Relaxed point defects in MgGaAlO4 (P4122)

Each is one defect in a periodic cell, named by the atoms that it adds and removes. Nearby atoms may have rearranged, and its site needn't be the most stable one. Unless it was free, the lattice is the bulk crystal's, which may come from another functional.

One Ga vacancy (Al16Ga15Mg16O64, charge +3), loosely relaxed in r2SCAN:
111
Lattice="5.7693 5.7693 -8.1071 5.7693 -5.7693 -8.1071 -5.7693 5.7693 -8.1071" pbc="T T T"
Mg 5.659 4.208 -20.252
O 4.283 5.663 -20.31
O 7.306 3.042 -20.164
Ga 4.297 7.234 -19.283
O 2.801 4.233 -18.377
O 5.873 1.54 -18.275
O 5.881 4.255 -18.251
Al 7.188 2.876 -18.241
O 2.78 1.516 -18.128
O 8.572 1.536 -18.136
O 2.799 7.293 -18.137
Ga 4.279 4.296 -17.222
Al 2.856 1.408 -16.276
O 1.491 2.764 -16.334
O 7.302 2.806 -16.344
O 1.52 8.57 -16.342
O 1.48 0.136 -16.158
O 4.213 0.102 -16.232
O 7.305 0.108 -16.204
O 10.021 0.117 -16.226
Mg 5.757 1.423 -16.221
Al 8.642 1.422 -16.239
O 1.515 5.868 -16.197
O 4.233 5.87 -16.246
Al 2.872 7.193 -16.229
O 4.208 2.767 -16.064
Ga 1.448 4.286 -15.208
Ga 7.176 4.324 -15.216
Ga 1.457 10.068 -15.194
O 3.021 1.508 -14.315
O 8.81 1.542 -14.316
O 2.972 7.303 -14.32
Mg 9.971 -0.107 -14.226
Mg 4.382 -0.047 -14.202
O 5.667 1.525 -14.17
Al 4.385 2.924 -14.17
O -0.161 4.176 -14.225
O 5.647 4.251 -14.204
Mg 4.327 5.772 -14.211
O -0.116 7.322 -14.178
O -0.111 10.057 -14.166
O 2.956 4.226 -14.073
O 2.95 -1.522 -14.013
O 2.065 1.088 -13.28
Ga 7.238 1.467 -13.164
Ga 1.464 7.241 -13.211
O 1.081 2.05 -13.068
O -1.525 2.956 -12.358
O 4.221 2.961 -12.296
O -1.57 8.709 -12.296
Al 8.63 -1.454 -12.17
Mg 5.806 -1.44 -12.182
O 7.316 -0.109 -12.193
Mg 5.769 4.33 -12.162
Mg -0.051 4.387 -12.169
Al 2.918 4.387 -12.201
O 4.247 5.646 -12.169
O -1.554 5.662 -12.156
O 1.52 5.671 -12.201
Al 3.059 -1.643 -12.14
O 4.174 -0.159 -12.145
O 1.499 3.027 -12.052
O 7.3 2.976 -12.052
O 7.292 -2.802 -12.049
Ga 4.281 1.451 -11.164
Ga 4.318 7.177 -11.159
Ga -1.487 7.219 -11.147
O 2.782 -1.503 -10.299
O -2.979 4.24 -10.265
O 2.767 4.214 -10.308
O 5.889 -4.253 -10.208
Al 7.2 -2.888 -10.166
O 0.133 1.487 -10.212
O 5.863 1.52 -10.176
O 5.872 -1.54 -10.137
Mg 7.202 -0.002 -10.138
Al 1.405 2.865 -10.093
Al 7.19 2.875 -10.143
O 0.094 4.218 -10.137
O 5.865 4.236 -10.126
Mg 1.418 5.759 -10.15
Mg 1.429 -0.028 -9.98
O 2.76 1.496 -10.037
Ga 4.325 -1.439 -9.131
Ga -1.481 4.292 -9.129
Ga 4.293 4.283 -9.149
Mg 5.738 -4.337 -8.286
O 1.511 2.784 -8.241
O 1.512 0.126 -8.059
O 4.224 0.109 -8.126
Mg -0.024 1.43 -8.115
Al 2.875 1.437 -8.097
Mg 5.763 1.437 -8.127
O 4.261 -2.985 -7.966
O -1.534 2.792 -7.999
O 4.228 2.804 -7.993
Ga 1.441 4.287 -7.116
O 2.961 1.529 -6.213
Al 4.123 -2.704 -6.124
Mg 4.324 0.042 -6.082
O -0.107 1.512 -6.09
Al -1.405 2.852 -6.117
Al 4.309 2.868 -6.093
O -0.114 4.219 -6.107
O 2.888 -1.442 -5.96
O 2.93 4.204 -5.967
Ga 1.453 1.457 -5.077
O -1.448 2.892 -4.196
O 1.508 -0.104 -4.064
Al 2.849 -1.4 -4.039
Mg 1.426 -0.02 -2.039

One Ga vacancy (Al16Ga15Mg16O64, atomic moments summing to 2.6 μB), relaxed in r2SCAN:
111
Lattice="5.7693 5.7693 -8.1071 5.7693 -5.7693 -8.1071 -5.7693 5.7693 -8.1071" pbc="T T T"
Mg 5.734 4.297 -20.284
O 4.235 5.647 -20.254
O 7.305 2.951 -20.141
O 2.799 4.244 -18.372
O 5.883 1.531 -18.261
Al 7.203 2.881 -18.242
O 5.891 4.247 -18.241
O 2.801 1.528 -18.123
O 8.57 1.523 -18.118
O 2.809 7.297 -18.127
Ga 4.307 4.324 -17.243
O 1.532 2.799 -16.35
O 7.293 2.797 -16.342
O 1.53 8.576 -16.331
O 1.533 0.112 -16.215
O 4.25 0.104 -16.247
O 7.301 0.112 -16.199
O 10.014 0.116 -16.224
Al 2.886 1.436 -16.222
Mg 5.766 1.434 -16.214
Al 8.654 1.433 -16.219
O 1.532 5.868 -16.192
O 4.244 5.887 -16.236
Mg 0.008 7.203 -16.219
Al 2.881 7.198 -16.221
O 4.271 2.82 -16.127
Ga 1.467 4.277 -15.183
Ga 7.22 4.303 -15.203
O 3.097 1.53 -14.396
O -0.277 1.537 -14.281
O 8.722 1.532 -14.317
O 2.977 7.295 -14.316
Mg 4.324 -0.005 -14.176
Mg 10.076 -0.033 -14.178
O 5.675 1.531 -14.174
Al 4.333 2.891 -14.192
O -0.125 4.243 -14.215
O 5.658 4.24 -14.202
Mg -1.437 5.777 -14.188
Mg 4.338 5.77 -14.193
O -0.11 7.297 -14.172
Al -1.434 8.645 -14.19
O -0.117 10.001 -14.205
O 2.98 4.253 -14.067
Ga 7.229 1.464 -13.159
Ga 1.469 7.225 -13.191
O -1.539 2.978 -12.294
O 4.251 2.981 -12.284
O -1.537 8.728 -12.287
Al 2.935 -1.487 -12.152
Mg 5.78 -1.437 -12.163
Al 8.647 -1.436 -12.16
O 7.299 -0.114 -12.177
Mg -0.007 4.331 -12.177
Al 2.898 4.341 -12.163
Mg 5.771 4.333 -12.159
O 1.535 5.672 -12.177
O 1.539 -0.281 -12.062
O 4.239 -0.13 -12.136
O -1.53 5.656 -12.146
O 4.245 5.657 -12.148
O 7.296 -2.8 -12.04
O 7.296 2.975 -12.035
O 1.53 3.104 -11.949
Ga -1.435 1.465 -11.169
Ga 4.279 1.466 -11.172
Ga -1.462 7.225 -11.146
Ga 4.31 7.218 -11.144
O -2.972 4.239 -10.26
O 5.884 -4.24 -10.16
O 2.81 -1.547 -10.248
O 5.868 1.53 -10.162
O 2.817 4.266 -10.23
Al 7.206 -2.884 -10.139
O 5.886 -1.53 -10.122
Mg 1.444 0.014 -10.094
Mg 7.205 0.006 -10.132
O 0.112 1.531 -10.138
Al 1.436 2.881 -10.118
Al 7.2 2.879 -10.131
O 0.109 4.245 -10.105
O 5.887 4.241 -10.116
Mg 1.436 5.767 -10.138
O 2.8 1.53 -10.001
Ga 4.321 -1.45 -9.123
Ga -1.473 4.294 -9.122
Ga 4.325 4.302 -9.111
O 1.529 2.798 -8.223
Mg 5.783 -4.327 -8.137
O 1.53 0.113 -8.079
O 4.24 0.116 -8.123
Mg -0.001 1.438 -8.104
Al 2.888 1.434 -8.102
O 4.221 -2.958 -8.001
O -1.527 2.795 -7.984
O 4.245 2.795 -7.979
Ga -4.303 4.335 -7.08
Ga 1.457 4.308 -7.095
O 2.97 1.525 -6.203
Al 4.295 -2.84 -6.092
O -0.106 1.528 -6.066
Al -1.425 2.879 -6.088
O -0.113 4.239 -6.097
O 2.955 -1.512 -5.958
O 2.961 4.231 -5.956
O -2.794 4.227 -5.947
Ga 1.464 1.46 -5.066
O -1.507 2.953 -4.178
O 1.529 -0.111 -4.068
Al 2.881 -1.428 -4.049
Mg 1.441 -0.001 -2.029

One Ga vacancy (Al16Ga15Mg16O64, charge +2, atomic moments summing to 0.9 μB), loosely relaxed in r2SCAN:
111
Lattice="5.7693 5.7693 -8.1071 5.7693 -5.7693 -8.1071 -5.7693 5.7693 -8.1071" pbc="T T T"
Mg 5.699 4.292 -20.281
O 4.21 5.64 -20.251
O 7.301 3.036 -20.167
O 2.794 4.222 -18.364
O 5.891 1.557 -18.263
O 2.817 1.519 -18.224
Al 7.211 2.911 -18.247
O 5.877 4.258 -18.235
O 8.593 1.567 -18.118
O 2.802 7.292 -18.127
Ga 4.292 4.319 -17.236
Al 2.935 1.421 -16.456
O 1.581 2.745 -16.331
O 7.327 2.823 -16.338
O 1.535 8.563 -16.346
O 1.611 0.146 -16.171
O 4.236 0.148 -16.194
O 7.33 0.133 -16.184
O 10.057 0.126 -16.199
Mg 0.051 1.415 -16.232
Mg 5.809 1.438 -16.225
Al 8.689 1.433 -16.219
O 1.54 5.858 -16.193
O 4.247 5.871 -16.227
Al 2.888 7.197 -16.225
O 4.206 2.746 -16.019
Ga 1.488 4.276 -15.197
O 8.801 1.536 -14.298
O 2.985 7.311 -14.32
Mg 4.451 -0.079 -14.212
Mg 10.07 -0.069 -14.178
O 5.629 1.55 -14.176
Al 4.534 3.045 -14.194
O -0.095 4.176 -14.215
O 5.745 4.33 -14.211
Mg -1.402 5.774 -14.2
Mg 4.342 5.804 -14.185
O -0.098 7.296 -14.179
O -0.104 9.989 -14.222
O 2.989 -1.496 -14.07
O 3.018 4.174 -14.085
O 0.085 1.283 -13.982
O 1.293 1.151 -13.239
Ga 7.258 1.468 -13.161
Ga 1.476 7.255 -13.197
O 1.321 0.021 -12.34
O -1.522 2.967 -12.306
O 4.27 2.961 -12.345
O -1.538 8.725 -12.31
Al 2.958 -1.501 -12.194
Mg 5.779 -1.437 -12.17
Al 8.636 -1.448 -12.174
O 4.187 -0.091 -12.209
O 7.286 -0.112 -12.194
Mg 0.018 4.331 -12.161
Al 2.902 4.337 -12.163
Al -2.874 4.356 -12.155
O -1.503 5.642 -12.168
O 1.554 5.696 -12.194
O 4.26 5.656 -12.16
O 7.288 -2.795 -12.054
O 7.306 2.982 -12.051
Mg 5.796 4.365 -12.138
O 1.542 3.113 -11.944
Ga -1.452 1.46 -11.163
Ga 4.294 1.477 -11.171
Ga -1.414 7.218 -11.215
O 2.789 -1.472 -10.312
O -2.957 4.249 -10.258
Al 7.189 -2.883 -10.174
O 5.877 1.525 -10.176
O 0.105 1.55 -10.155
O 2.841 4.282 -10.237
O 5.898 -4.249 -10.15
O 5.874 -1.541 -10.129
Mg 1.416 0.048 -10.13
Mg 7.206 -0.002 -10.138
Al 1.438 2.908 -10.129
Al 7.209 2.877 -10.141
O 5.899 4.245 -10.109
O 0.115 4.287 -10.083
Mg 1.462 5.786 -10.145
O 2.802 1.53 -10.036
Ga 4.312 -1.464 -9.127
Ga -1.46 4.297 -9.12
Ga 4.333 4.306 -9.104
O 1.544 2.797 -8.243
O 1.543 0.136 -8.124
O 4.246 0.097 -8.132
Mg 0.008 1.445 -8.118
Al 2.901 1.438 -8.129
Mg 5.779 1.424 -8.123
O -1.523 2.801 -7.987
O 4.256 2.788 -7.996
O 4.3 -2.992 -7.946
Ga 1.517 -1.41 -7.134
Ga -4.295 4.298 -7.101
Ga 1.493 4.294 -7.125
O 2.986 1.515 -6.223
Al 4.26 -2.795 -6.067
O -0.092 1.531 -6.077
Al -1.401 2.868 -6.102
Al 4.34 2.866 -6.105
O -0.071 4.212 -6.111
O 2.971 -1.488 -5.962
O 2.968 4.221 -5.967
Ga 1.485 1.464 -5.087
O -1.499 2.955 -4.191
O 1.55 -0.099 -4.072
Ga -1.445 1.446 -3.045
Mg 1.438 -0.013 -2.054
